Relaxed point defects in Y4Bi4Sn6RhAuO28 (P1)

Each is one defect in a periodic cell, named by the atoms that it adds and removes. Nearby atoms may have rearranged, and its site needn't be the most stable one. Unless it was free, the lattice is the bulk crystal's, which may come from another functional.

Y in place of one O atom (Au2Bi8O55Rh2Sn12Y9, charge +1, atomic moments summing to 1.9 μB), loosely relaxed in r2SCAN:
88
Lattice="-7.4344 -0.0006 -7.3707 7.4387 0.0344 -7.3748 -0.0247 -10.5173 0.0057" pbc="T T T"
O -0.445 -6.39 -13.15
O 0.278 -3.871 -13.104
Au 1.802 -2.576 -12.937
Bi -1.847 -2.51 -12.838
Bi 1.741 -7.948 -12.747
O -0.023 -1.088 -12.746
O -0.328 -9 -12.533
O 1.794 -9.691 -11.209
O 2.243 -3.591 -11.208
Sn -0.099 -10.458 -11.098
Sn 3.641 -10.461 -11.052
Sn -3.762 -10.486 -10.958
O -1.811 -6.939 -10.988
Y -0.141 -5.294 -11.041
O -1.921 -3.992 -10.943
O -1.911 -0.841 -10.922
O 1.717 -6.481 -10.841
Y 3.614 -5.513 -10.43
O 3.441 -1.353 -9.59
O 0.466 -1.221 -9.602
O -0.401 -9.186 -9.481
O -3.397 -9.261 -9.355
O 3.941 -9.247 -9.426
O -4.086 -1.283 -9.404
Sn 1.881 -2.63 -9.271
Bi -2.104 -2.685 -9.164
Sn 5.475 -7.921 -9.075
Sn -1.935 -7.828 -9.146
O -3.559 -6.6 -9.066
O -4.112 -3.946 -9.056
Bi 5.414 -2.701 -9.099
Bi -5.576 -7.718 -9.047
O 0.342 -3.947 -9.021
Bi 1.693 -7.683 -8.908
O -0.415 -6.482 -8.777
O 3.377 -3.949 -8.768
O 3.872 -6.673 -8.606
Y 0.13 0.005 -7.685
O -5.678 -6.115 -7.451
Rh -3.903 -5.219 -7.496
Sn 7.368 -5.164 -7.352
O 5.506 -4.302 -7.396
O -5.777 -1.732 -7.36
O 1.893 -1.626 -7.413
O 5.498 -1.234 -7.415
Y 7.417 0.004 -7.377
Y -3.701 -10.359 -7.327
Y 3.702 -10.42 -7.299
O -1.909 -8.602 -7.253
Sn -0.086 -5.074 -7.326
O -2.037 -4.212 -7.326
O -1.784 -1.059 -7.301
O -5.621 -9.291 -7.226
O 1.815 -9.249 -7.218
O 5.455 -8.79 -7.248
O 1.775 -6.006 -7.24
Rh 3.669 -5.212 -7.187
O 0.306 -3.6 -5.936
O 3.909 -6.518 -5.67
O -0.627 -6.127 -5.677
O 3.612 -4.017 -5.714
O -3.55 -6.181 -5.613
Au 1.944 -2.516 -5.582
Sn 5.499 -7.783 -5.476
Sn -2.011 -7.65 -5.453
Y -3.265 -3.928 -5.447
Bi -1.27 -1.956 -5.42
O 0.298 -0.641 -5.413
Bi 1.841 -7.885 -5.336
O -3.954 -1.472 -5.326
O -3.483 -9.139 -5.233
O 3.468 -1.251 -5.242
O 4.013 -9.181 -5.13
O -0.348 -8.63 -4.812
O 1.848 -3.456 -3.787
O -1.842 -0.576 -3.769
Y 3.615 -5.194 -3.702
O -2.116 -4.183 -3.661
Sn -0.029 -10.207 -3.577
O 1.875 -9.543 -3.645
O 1.728 -6.401 -3.566
O -2.123 -6.984 -3.5
Y -0.193 -5.342 -3.543
O 0.334 -1.196 -2.228
O -0.38 -9.191 -1.896
Sn 1.761 -2.595 -1.894
O 0.246 -3.946 -1.604
O -0.501 -6.505 -1.509

Y in place of one O atom (Au2Bi8O55Rh2Sn12Y9, charge +3), loosely relaxed in r2SCAN:
88
Lattice="-7.4344 -0.0006 -7.3707 7.4387 0.0344 -7.3748 -0.0247 -10.5173 0.0057" pbc="T T T"
Y -0.076 -10.457 -14.672
O -0.441 -6.411 -13.131
O 0.272 -3.921 -13.06
Bi -1.827 -2.483 -12.889
Bi 1.755 -7.887 -12.775
Au 1.826 -2.711 -12.799
O 0.006 -1.104 -12.69
O -0.379 -8.999 -12.528
O 1.806 -9.672 -11.164
Sn 3.648 -10.481 -11.066
Sn -0.087 -10.388 -11.07
Y -0.058 -5.293 -11.073
O -1.929 -6.847 -11.009
Y -3.754 -5.136 -10.953
O -1.813 -3.93 -10.952
O 1.983 -3.612 -11.023
Sn -3.813 -10.478 -10.92
O 1.818 -6.443 -10.935
O -1.928 -0.811 -10.907
Y 3.701 -5.293 -10.8
O 0.379 -1.292 -9.598
O 3.955 -9.169 -9.485
O 3.391 -1.238 -9.486
O -0.411 -9.211 -9.409
O -3.411 -9.109 -9.435
Bi -1.453 -2.48 -9.376
O -4.141 -1.244 -9.258
Sn -1.87 -7.755 -9.202
Sn 1.927 -2.602 -9.177
Sn 5.474 -7.835 -9.108
Bi 1.861 -7.677 -9.018
Bi 5.452 -2.707 -9.041
O -3.491 -6.434 -8.913
O -0.349 -6.438 -8.878
O -4.256 -4.006 -8.868
O 0.318 -3.86 -8.879
O 3.935 -6.491 -8.787
O 3.428 -3.934 -8.844
Y 3.667 -10.416 -7.365
Y -3.614 -10.021 -7.382
O 5.495 -1.171 -7.356
Y -0.072 -10.278 -7.263
O -5.653 -9.27 -7.277
O 5.452 -8.739 -7.287
O -1.893 -8.538 -7.313
O -5.652 -6.183 -7.335
O 1.807 -6.033 -7.308
Rh -3.833 -5.375 -7.322
Sn -0.096 -5.162 -7.296
Rh 3.63 -5.16 -7.254
Sn 7.38 -5.173 -7.327
O 5.506 -4.275 -7.326
Y -3.543 -2.605 -7.341
O -5.707 -1.912 -7.263
O 1.853 -1.646 -7.325
O -1.916 -1.025 -7.257
O 1.83 -9.198 -7.25
O -2.019 -4.317 -7.239
O 3.421 -3.923 -5.757
O 0.354 -3.827 -5.755
O 3.877 -6.468 -5.707
O -3.519 -6.394 -5.678
O -0.415 -6.381 -5.692
Sn 5.465 -7.767 -5.487
Au 1.917 -2.567 -5.523
Bi 1.963 -7.783 -5.415
Sn -1.927 -7.739 -5.43
O -4.007 -1.496 -5.268
O -3.447 -9.16 -5.229
O -0.432 -9.147 -5.2
Bi -1.471 -2.41 -5.205
O 3.399 -1.252 -5.204
O 0.379 -1.19 -5.167
O 3.972 -9.159 -5.125
O -1.926 -4.003 -3.676
O 1.892 -3.454 -3.727
O -1.856 -0.753 -3.736
Sn -0.04 -10.347 -3.585
O 1.818 -9.586 -3.614
O -1.948 -6.926 -3.564
O 1.817 -6.366 -3.566
Y -0.115 -5.317 -3.611
O 0.267 -1.172 -2.058
O -0.4 -9.133 -2.021
Sn 1.663 -2.585 -1.905
Bi 1.711 -7.727 -1.724
O 0.191 -3.951 -1.588
O -0.4 -6.52 -1.493

Y in place of one O atom (Au2Bi8O55Rh2Sn12Y9, charge -1), loosely relaxed in r2SCAN:
88
Lattice="-7.4344 -0.0006 -7.3707 7.4387 0.0344 -7.3748 -0.0247 -10.5173 0.0057" pbc="T T T"
Sn -0.117 -4.952 -14.6
O -0.535 -6.463 -13.164
O -0.014 -3.926 -12.941
O -0.392 -9.201 -12.806
O 0.536 -1.236 -12.518
O 1.804 -6.448 -11.141
Y -0.114 -5.237 -11.135
Sn 0.009 -10.392 -11.029
O 1.832 -9.492 -11.011
O -1.947 -6.953 -10.95
Y 3.614 -5.08 -11.005
O -1.99 -4.081 -11
O 1.854 -3.524 -11.004
O -1.764 -0.734 -11.026
Sn 3.714 -10.397 -10.947
O -3.294 -9.224 -9.566
O -3.981 -1.31 -9.548
O 3.364 -1.248 -9.479
O 0.44 -1.11 -9.45
O -0.355 -9.122 -9.398
O 3.942 -9.188 -9.288
Bi -5.153 -8.087 -9.343
Sn 5.33 -7.699 -9.334
Bi -1.918 -2.772 -9.151
Sn -5.528 -2.604 -9.199
Sn -1.836 -7.782 -9.069
Bi 1.792 -7.753 -9.11
Sn 1.804 -2.545 -9.148
Bi 5.321 -2.535 -9.108
O -0.327 -6.408 -8.982
O 3.819 -6.378 -9.03
O -4.082 -3.998 -8.95
O 3.35 -3.848 -8.88
O -3.482 -6.561 -8.832
O 0.247 -3.828 -8.835
O -2.01 -4.355 -7.484
Y -3.548 -0.101 -7.527
Y -7.293 -7.917 -7.352
O 5.415 -4.154 -7.351
O -1.736 -1.27 -7.413
O 1.827 -9.212 -7.339
O -2.169 -8.768 -7.252
O 5.382 -8.373 -7.343
O -5.756 -6.113 -7.258
O 1.817 -5.996 -7.306
Rh -3.834 -5.222 -7.335
Sn -0.1 -5.177 -7.334
Rh 3.621 -5.113 -7.326
O -5.341 -1.751 -7.287
O 1.819 -1.654 -7.273
O 5.651 -1.073 -7.3
Y 0.106 -0.064 -7.272
Y 3.774 -10.317 -7.242
Y -7.214 -0.478 -7.17
O -0.286 -6.867 -6.26
O -3.43 -6.469 -5.766
O 3.848 -6.384 -5.714
O -3.948 -3.954 -5.73
O 3.376 -3.868 -5.75
Bi 1.794 -7.641 -5.568
Sn -1.807 -7.812 -5.465
O -0.25 -4.249 -5.54
Bi -1.83 -2.685 -5.476
Au 1.787 -2.627 -5.497
Bi 5.406 -2.621 -5.481
O -3.799 -0.486 -5.468
Sn 5.353 -7.737 -5.404
Au -5.401 -2.624 -5.417
O 3.673 -1.103 -5.413
Bi -5.106 -7.889 -5.329
O -0.424 -9.294 -5.16
O 3.909 -9.077 -5.182
O 0.226 -1.362 -5.16
O -3.311 -8.594 -4.395
Sn 3.783 -0.034 -3.766
O -1.633 -6.747 -3.701
O 1.664 -6.325 -3.734
Y 3.549 -5.189 -3.672
O 1.768 -3.515 -3.675
O 1.867 -9.759 -3.573
Sn -0.046 -10.471 -3.539
O -2.007 -3.9 -3.524
O -1.858 -0.792 -3.465
Y -0.08 -5.087 -3.399
O -0.444 -9.048 -1.99
O 0.48 -1.162 -1.97
O 0.31 -3.827 -1.449
O -0.629 -6.353 -1.337

Y in place of one Au atom (AuBi8O56Rh2Sn12Y9, charge -2), loosely relaxed in r2SCAN:
88
Lattice="-7.4344 -0.0006 -7.3707 7.4387 0.0344 -7.3748 -0.0247 -10.5173 0.0057" pbc="T T T"
Sn -0.07 -5.175 -14.667
O -0.41 -6.469 -13.132
O 0.143 -3.944 -13.068
Bi 1.864 -7.868 -12.774
Bi -1.803 -2.45 -12.789
O -0.4 -9.101 -12.562
O 0.175 -1.168 -12.623
O 1.803 -9.62 -11.104
O -1.921 -0.751 -11.09
Sn -0.075 -10.423 -11.021
Sn 3.676 -10.423 -11.013
O -1.954 -6.908 -11.003
Y -0.02 -5.164 -11.049
O 1.828 -6.397 -10.943
O -1.897 -3.988 -10.949
O 1.831 -3.578 -10.932
O -4.03 -1.244 -9.489
O -0.463 -9.191 -9.44
O -3.49 -9.133 -9.44
O 3.957 -9.126 -9.442
O 0.385 -1.161 -9.446
O 3.365 -1.216 -9.442
Sn -1.932 -7.795 -9.16
Sn 5.515 -7.786 -9.154
Sn 1.827 -2.59 -9.163
Sn -5.598 -2.538 -9.18
Bi -1.986 -2.73 -9.052
Bi 5.452 -2.701 -9.051
Bi -5.529 -7.627 -9.018
Bi 1.913 -7.627 -9.045
O -3.516 -6.463 -8.887
O -0.373 -6.475 -8.866
O -4.031 -3.874 -8.862
O 3.945 -6.469 -8.82
O 0.256 -3.86 -8.829
O 3.42 -3.865 -8.832
Y -0.084 -10.414 -7.4
Y 3.677 -10.426 -7.374
O -1.906 -4.306 -7.356
O 5.491 -4.286 -7.373
O -5.59 -1.504 -7.423
Y -3.807 -10.479 -7.338
O -5.622 -9.201 -7.267
O 1.812 -9.231 -7.277
O -1.927 -8.681 -7.32
O 5.468 -8.689 -7.322
O 1.828 -6.05 -7.34
O -5.601 -6.046 -7.32
Rh -3.738 -5.189 -7.287
Sn -0.039 -5.177 -7.306
Rh 3.642 -5.147 -7.288
O 1.844 -1.667 -7.298
O -1.896 -1.139 -7.299
O 5.546 -1.114 -7.288
O -3.504 -6.495 -5.748
O 3.907 -6.474 -5.73
O -0.416 -6.398 -5.716
O -3.847 -3.967 -5.665
O 0.345 -3.897 -5.708
O 3.4 -3.919 -5.74
Sn -1.929 -7.784 -5.486
Sn 5.5 -7.787 -5.492
Y -5.576 -2.624 -5.538
Au 1.854 -2.572 -5.494
Bi 1.881 -7.891 -5.412
Bi -1.956 -2.48 -5.418
O -3.928 -1.173 -5.26
O 0.302 -1.218 -5.257
O -3.487 -9.088 -5.164
O -0.406 -9.144 -5.216
O 3.944 -9.143 -5.207
O 3.356 -1.246 -5.246
O 1.798 -9.594 -3.725
Y -3.769 -5.178 -3.73
Y 3.69 -5.199 -3.688
O 1.873 -3.473 -3.674
O -1.878 -0.767 -3.68
Sn -0.057 -10.433 -3.645
Sn 3.642 -10.439 -3.628
O -1.922 -6.918 -3.617
O 1.813 -6.386 -3.582
Y -0.065 -5.223 -3.633
O -1.884 -3.994 -3.557
O -0.441 -9.198 -2.059
O 0.333 -1.212 -2.136
O -0.381 -6.476 -1.502
O 0.32 -3.898 -1.481
Y -0.028 -10.469 -0.006

Y in place of one Sn atom (Au2Bi8O56Rh2Sn11Y9, charge -1), loosely relaxed in r2SCAN:
88
Lattice="-7.4344 -0.0006 -7.3707 7.4387 0.0344 -7.3748 -0.0247 -10.5173 0.0057" pbc="T T T"
Sn -0.04 -5.152 -14.689
O -0.432 -6.383 -13.109
O 0.34 -3.855 -13.105
Au 1.862 -2.55 -12.872
Bi 1.901 -7.864 -12.785
Bi -1.868 -2.464 -12.8
O -0.394 -9.123 -12.583
O 0.284 -1.232 -12.601
O 1.808 -9.6 -11.115
Y 3.686 -5.186 -11.074
O 1.932 -3.437 -11.072
O -1.904 -0.753 -11.145
Sn -0.055 -10.42 -11.016
Sn 3.651 -10.437 -10.988
O -1.996 -6.916 -11.016
O 1.834 -6.366 -10.968
Y -0.073 -5.231 -10.987
O -1.912 -3.987 -10.983
O -0.491 -9.228 -9.436
O 3.975 -9.152 -9.425
O -3.474 -9.137 -9.435
O -4.078 -1.197 -9.418
O 3.371 -1.212 -9.414
O 0.404 -1.119 -9.438
Sn -1.915 -7.797 -9.172
Sn 1.817 -2.554 -9.186
Sn 5.512 -7.787 -9.146
Bi 1.912 -7.638 -9.054
O 0.24 -3.827 -9.058
Bi -1.982 -2.716 -9.06
Sn -5.612 -2.557 -9.15
Bi -5.51 -7.641 -9.043
O -0.317 -6.535 -9.02
Bi 5.433 -2.71 -9.05
O -4.07 -3.897 -8.893
O 3.376 -3.894 -8.886
O -3.473 -6.454 -8.831
O 3.974 -6.45 -8.841
Y -3.752 -10.425 -7.364
Y -0.077 -10.396 -7.394
Y 3.668 -10.417 -7.35
Y 7.36 -10.376 -7.385
O -5.616 -9.237 -7.275
O 1.808 -9.223 -7.279
O -1.929 -8.668 -7.317
O 5.502 -8.692 -7.317
O 1.923 -6.174 -7.334
O -5.609 -6.071 -7.339
Y -0.038 -5.171 -7.31
Rh 3.656 -5.17 -7.297
Rh -3.814 -5.129 -7.302
O -2.019 -4.162 -7.336
O 5.514 -4.248 -7.337
O -5.601 -1.657 -7.285
O 1.803 -1.692 -7.282
O -1.885 -1.125 -7.271
O 5.544 -1.112 -7.279
O -3.493 -6.462 -5.75
O 3.936 -6.456 -5.737
O -4.055 -3.927 -5.749
O 3.385 -3.919 -5.745
O -0.357 -6.493 -5.579
O 0.302 -3.823 -5.574
Sn -1.919 -7.803 -5.465
Sn 5.501 -7.783 -5.495
Au 1.85 -2.569 -5.458
Bi 1.848 -7.849 -5.434
Bi -1.848 -2.494 -5.432
O -3.481 -9.161 -5.199
O -0.426 -9.202 -5.215
O 3.954 -9.15 -5.213
O -4.063 -1.283 -5.224
O 3.378 -1.267 -5.241
O 0.306 -1.232 -5.212
O 1.798 -9.608 -3.706
Y 3.683 -5.196 -3.705
O -1.903 -0.782 -3.729
Sn -0.057 -10.438 -3.622
Sn 3.641 -10.439 -3.628
O -2.009 -6.947 -3.604
O 1.83 -6.381 -3.561
Y -0.068 -5.242 -3.637
O -1.908 -4.008 -3.581
O 1.924 -3.445 -3.649
O -0.448 -9.198 -2.054
O 0.356 -1.177 -2.054
O -0.378 -6.485 -1.498
O 0.289 -3.894 -1.513

Rh in place of one O atom (Au2Bi8O55Rh3Sn12Y8, charge +1), loosely relaxed in r2SCAN:
88
Lattice="-7.4344 -0.0006 -7.3707 7.4387 0.0344 -7.3748 -0.0247 -10.5173 0.0057" pbc="T T T"
O -0.505 -6.311 -13.107
O 0.361 -3.846 -13.117
Bi -1.733 -2.418 -12.893
Bi 1.873 -7.89 -12.796
O 0.084 -1.029 -12.814
O -0.39 -8.96 -12.543
Sn -0.058 -10.384 -11.11
O 1.809 -9.596 -11.112
Y -0.069 -5.237 -11.067
O -1.911 -0.752 -11.06
Sn 3.654 -10.438 -10.979
O -1.955 -6.866 -10.976
O 1.79 -6.438 -10.954
O -1.863 -3.935 -10.977
O 1.92 -3.614 -11.007
Y 3.679 -5.287 -10.815
O 0.364 -1.263 -9.646
O -4.098 -1.258 -9.529
O -3.432 -9.206 -9.438
O -0.41 -9.221 -9.432
O 3.943 -9.129 -9.431
Bi -1.637 -2.429 -9.36
O 3.357 -1.205 -9.408
Sn -1.906 -7.832 -9.18
Sn 1.857 -2.576 -9.177
Sn 5.466 -7.765 -9.131
Bi -5.652 -7.73 -9.095
Bi 1.795 -7.696 -9.051
Bi 5.441 -2.684 -9.021
O -3.573 -6.607 -8.891
O -0.355 -6.497 -8.867
O -4.199 -4.055 -8.892
O 0.266 -3.85 -8.862
O 3.921 -6.439 -8.823
O 3.4 -3.883 -8.841
Y 3.573 -10.451 -7.356
Y -3.738 -10.377 -7.432
Rh -3.837 -5.404 -7.363
O -2.009 -4.522 -7.384
O 5.471 -1.104 -7.353
Y 7.223 -10.238 -7.311
O -5.646 -9.297 -7.28
O 1.77 -9.189 -7.264
O -1.931 -8.664 -7.316
O 5.479 -8.642 -7.295
O -5.686 -6.172 -7.346
O 1.812 -6.035 -7.326
Sn -0.065 -5.177 -7.306
Rh 3.619 -5.131 -7.265
Sn 7.378 -5.135 -7.325
O 5.493 -4.231 -7.326
Rh -3.3 -2.966 -7.301
O -5.087 -1.915 -7.25
O 1.751 -1.599 -7.34
Y -0.099 -10.328 -7.243
O -1.888 -1.11 -7.23
O -3.525 -6.44 -5.691
O -0.408 -6.432 -5.712
O 3.861 -6.432 -5.704
O 0.29 -3.867 -5.725
O 3.374 -3.904 -5.743
Sn -1.945 -7.795 -5.466
Sn 5.458 -7.711 -5.477
Au 1.855 -2.569 -5.506
Bi 1.894 -7.77 -5.44
Au -5.454 -2.725 -5.409
O 3.363 -1.221 -5.289
O -3.484 -9.2 -5.225
O -0.447 -9.179 -5.184
O 3.949 -9.11 -5.193
Bi -1.674 -2.379 -5.196
O 0.346 -1.195 -5.145
O -3.93 -1.474 -5.005
Sn 3.613 -10.444 -3.662
O 1.804 -9.521 -3.673
Y 3.673 -5.135 -3.662
O 1.835 -3.502 -3.671
O -1.983 -6.939 -3.609
O 1.803 -6.375 -3.573
Y -0.089 -5.243 -3.64
O -1.96 -4.019 -3.625
O -1.841 -0.727 -3.626
Sn -0.015 -10.375 -3.549
O -0.441 -9.109 -2.036
O 0.398 -1.101 -1.929
Sn 1.791 -2.563 -1.836
O -0.432 -6.436 -1.526
O 0.232 -3.85 -1.51

Rh in place of one O atom (Au2Bi8O55Rh3Sn12Y8, charge +3), loosely relaxed in r2SCAN:
88
Lattice="-7.4344 -0.0006 -7.3707 7.4387 0.0344 -7.3748 -0.0247 -10.5173 0.0057" pbc="T T T"
O -0.481 -6.327 -13.115
O 0.362 -3.838 -13.13
Bi -1.711 -2.428 -12.902
Bi 1.818 -7.917 -12.78
O 0.102 -1.039 -12.801
O -0.384 -8.96 -12.54
Sn -0.06 -10.386 -11.109
O 1.802 -9.591 -11.102
Y -0.053 -5.236 -11.067
O -1.911 -0.759 -11.055
Sn 3.643 -10.44 -10.972
O -1.974 -6.859 -10.979
O 1.818 -6.437 -10.965
O -1.849 -3.933 -10.995
O 1.888 -3.603 -10.993
Y 3.672 -5.254 -10.758
O 0.348 -1.249 -9.602
O -4.107 -1.227 -9.502
O -0.409 -9.216 -9.437
O -3.447 -9.148 -9.448
O 3.959 -9.131 -9.436
Bi -1.611 -2.416 -9.397
O 3.341 -1.196 -9.381
Sn -1.891 -7.816 -9.184
Sn 1.852 -2.577 -9.157
Sn 5.462 -7.756 -9.138
Bi 1.789 -7.718 -9.069
Bi 5.439 -2.659 -9.011
O -3.543 -6.511 -8.876
O -0.33 -6.502 -8.876
O 0.256 -3.85 -8.856
O 3.94 -6.426 -8.806
O -4.145 -3.998 -8.826
O 3.4 -3.882 -8.84
Y -3.75 -10.344 -7.453
Y 3.579 -10.43 -7.338
Y -0.129 -10.335 -7.283
Y 7.208 -10.234 -7.306
O -5.667 -9.292 -7.296
O 1.74 -9.209 -7.272
O -1.934 -8.667 -7.323
O 5.479 -8.641 -7.301
O -5.669 -6.15 -7.347
O 1.833 -6.038 -7.322
Rh -3.85 -5.415 -7.344
Sn -0.033 -5.192 -7.306
Rh 3.623 -5.124 -7.266
Sn 7.374 -5.127 -7.33
O -1.994 -4.597 -7.342
O 5.498 -4.23 -7.337
Rh -3.271 -3.069 -7.296
O 1.733 -1.647 -7.294
O -1.953 -1.165 -7.286
O 5.466 -1.104 -7.35
O -5.027 -1.965 -7.239
O -3.535 -6.452 -5.774
O 3.383 -3.889 -5.767
O -0.39 -6.451 -5.713
O 3.87 -6.422 -5.714
O 0.291 -3.863 -5.721
Sn -1.929 -7.814 -5.461
Bi 1.882 -7.773 -5.45
Sn 5.459 -7.711 -5.482
Au 1.845 -2.577 -5.498
Au -5.445 -2.74 -5.401
O 3.326 -1.227 -5.267
O -3.483 -9.197 -5.22
O -0.451 -9.208 -5.192
O 3.952 -9.121 -5.202
Bi -1.687 -2.361 -5.178
O 0.287 -1.252 -5.114
O -3.929 -1.503 -4.964
Sn 3.611 -10.432 -3.655
O 1.795 -9.515 -3.657
Y 3.694 -5.141 -3.725
O -1.951 -3.972 -3.664
O 1.865 -3.471 -3.679
O -2.005 -6.908 -3.624
O 1.815 -6.364 -3.578
Y -0.092 -5.246 -3.643
O -1.843 -0.768 -3.636
Sn -0.022 -10.375 -3.547
O -0.426 -9.081 -2.052
O 0.374 -1.088 -1.913
Bi 1.73 -7.744 -1.754
Sn 1.778 -2.527 -1.841
O -0.413 -6.441 -1.533
O 0.263 -3.858 -1.527

Rh in place of one O atom (Au2Bi8O55Rh3Sn12Y8, charge +5), loosely relaxed in r2SCAN:
88
Lattice="-7.4344 -0.0006 -7.3707 7.4387 0.0344 -7.3748 -0.0247 -10.5173 0.0057" pbc="T T T"
O -0.453 -6.352 -13.277
O 0.277 -3.75 -13.059
Au 1.866 -2.528 -12.859
Sn -1.962 -7.81 -12.794
Bi -1.885 -2.444 -12.76
Bi 2.097 -7.987 -12.624
O 0.34 -1.148 -12.619
O -0.386 -9.053 -12.41
O 1.868 -9.544 -11.068
O 1.817 -6.535 -11.145
O 1.853 -3.499 -11.07
O -1.893 -0.773 -11.111
Sn -0.053 -10.422 -10.966
O -1.927 -6.866 -10.987
Y -0.048 -5.192 -10.991
Y 3.692 -5.179 -11.042
O -1.895 -3.995 -10.992
Sn 3.699 -10.477 -10.915
O -3.444 -9.117 -9.488
O -0.416 -9.198 -9.374
O 3.335 -1.266 -9.415
O -4.035 -1.185 -9.411
O 0.39 -1.167 -9.438
O 3.995 -9.217 -9.287
Bi -5.249 -7.879 -9.301
Sn 5.468 -7.801 -9.196
Sn 1.784 -2.606 -9.181
Sn -5.577 -2.536 -9.179
Sn -1.843 -7.782 -9.136
Bi 5.351 -2.655 -9.118
Bi 1.89 -7.706 -9.007
Bi -1.989 -2.798 -9.043
O -0.307 -6.477 -8.889
O 3.919 -6.486 -8.852
O -4.052 -3.909 -8.857
O 0.258 -3.931 -8.917
O 3.345 -3.937 -8.925
O -3.514 -6.531 -8.83
O -5.721 -5.824 -7.452
Y -0.08 -10.429 -7.37
Y 7.317 -0.004 -7.421
O 1.788 -9.206 -7.291
O -2.009 -8.719 -7.314
O 6.068 -8.494 -7.294
Rh -6.919 -7.497 -7.302
O 1.835 -6.087 -7.325
Rh -3.84 -5.208 -7.289
Sn -0.039 -5.19 -7.314
Rh 3.622 -5.157 -7.312
Sn 7.302 -4.821 -7.347
O -1.952 -4.371 -7.33
O 5.413 -4.135 -7.34
O 1.799 -1.718 -7.284
O -5.558 -1.583 -7.275
O -1.89 -1.175 -7.278
O 5.509 -1.067 -7.287
Y -3.61 -0.051 -7.336
Y 3.519 -0.099 -7.323
O -3.576 -6.565 -5.758
O 3.915 -6.488 -5.752
O -4.056 -3.95 -5.753
O -0.368 -6.434 -5.724
O 3.355 -3.955 -5.749
O 0.31 -3.909 -5.709
Sn -1.875 -7.8 -5.49
Bi 1.861 -7.81 -5.531
Au 1.829 -2.623 -5.481
Bi -1.854 -2.54 -5.398
O -0.368 -9.18 -5.257
O 3.964 -9.212 -5.325
O -4.044 -1.287 -5.202
O 0.312 -1.262 -5.194
O 3.322 -1.307 -5.215
O -3.451 -9.18 -5.141
Sn 3.667 -10.478 -3.676
Sn -0.045 -10.42 -3.651
Y 3.689 -5.174 -3.731
O 1.872 -3.509 -3.67
O -1.879 -0.824 -3.726
O 1.859 -9.477 -3.586
O -1.941 -6.905 -3.636
Y -0.039 -5.199 -3.648
O -1.899 -4.022 -3.602
O 1.838 -6.507 -3.454
O -0.466 -9.154 -2.151
O 0.445 -1.087 -2.045
O 0.227 -3.774 -1.61
O -0.473 -6.428 -1.349

Rh in place of one O atom (Au2Bi8O55Rh3Sn12Y8, charge -1), loosely relaxed in r2SCAN:
88
Lattice="-7.4344 -0.0006 -7.3707 7.4387 0.0344 -7.3748 -0.0247 -10.5173 0.0057" pbc="T T T"
Sn -0.018 -5.156 -14.705
O 0.281 -3.801 -13.216
O -0.386 -6.385 -13.1
Au 1.711 -2.417 -12.917
O -0.376 -9.192 -12.672
Sn 3.667 -10.45 -10.992
Sn -3.723 -10.428 -11.02
O 1.888 -9.424 -10.997
O -1.869 -6.972 -11.007
O 1.827 -6.302 -10.971
Y -0.109 -5.237 -10.954
O -1.955 -4.051 -10.965
O 1.374 -3.146 -11.029
Rh -0.328 -1.978 -11.011
Sn 0.021 -10.065 -10.916
O -1.766 -0.488 -10.669
O -3.509 -9.103 -9.461
O -4.089 -1.263 -9.485
O 4.001 -9.122 -9.444
O 3.413 -1.218 -9.411
O -0.302 -8.983 -9.298
O 0.48 -1.095 -9.327
Sn 5.539 -7.789 -9.18
Bi 5.482 -2.581 -9.202
Sn -1.949 -7.762 -9.119
Bi -5.489 -7.724 -9.125
Bi 1.955 -7.674 -9.054
O 3.409 -3.917 -9.004
Bi -2.158 -2.729 -9.004
Sn 1.905 -2.566 -9.023
O -3.554 -6.459 -8.937
O -0.451 -6.366 -8.89
O 3.972 -6.48 -8.845
O -4.128 -3.916 -8.811
O 0.365 -3.854 -8.733
O -1.973 -4.343 -7.391
O 5.494 -4.254 -7.358
Y -3.757 -10.455 -7.278
Y -0.043 -10.491 -7.276
Y 3.744 -10.41 -7.262
O -5.598 -9.198 -7.312
O 1.857 -9.238 -7.314
O -2.015 -8.755 -7.345
O 5.555 -8.68 -7.342
O -5.607 -6.14 -7.3
O 1.851 -6.051 -7.294
Rh -3.775 -5.24 -7.274
Sn -0.06 -5.208 -7.261
Rh 3.677 -5.145 -7.337
O -5.709 -1.566 -7.339
O -1.91 -1.183 -7.321
O 5.677 -1.14 -7.317
O 2.001 -1.586 -7.221
O -0.32 -6.679 -5.848
O -3.489 -6.606 -5.787
O 3.972 -6.387 -5.752
O 3.453 -3.826 -5.784
O -3.854 -4.106 -5.572
O -0.125 -4.114 -5.573
Bi 5.382 -2.642 -5.645
Sn -1.896 -7.894 -5.508
Bi -5.505 -7.752 -5.524
Bi 1.881 -7.835 -5.503
Sn 5.53 -7.748 -5.526
Bi -1.965 -2.806 -5.501
Au 1.859 -2.578 -5.48
O -0.426 -9.291 -5.269
O 0.285 -1.333 -5.275
O 3.878 -1.074 -5.299
O -3.445 -9.205 -5.197
O 3.97 -9.016 -5.176
O -4.208 -1.177 -5.239
O 1.816 -9.697 -3.763
O -1.914 -6.953 -3.667
Y -3.643 -5.335 -3.705
Y 3.646 -5.202 -3.688
O 1.822 -3.546 -3.682
Sn -0.025 -0.016 -3.717
O 1.807 -6.425 -3.642
Y -0.034 -5.2 -3.628
O -1.91 -0.842 -3.65
O -1.895 -4.021 -3.525
O -0.429 -9.216 -2.149
O 0.32 -1.231 -2.122
Sn 1.792 -2.588 -1.811
O -0.384 -6.497 -1.488
O 0.281 -3.932 -1.546
Y -0.057 -10.347 -0.196
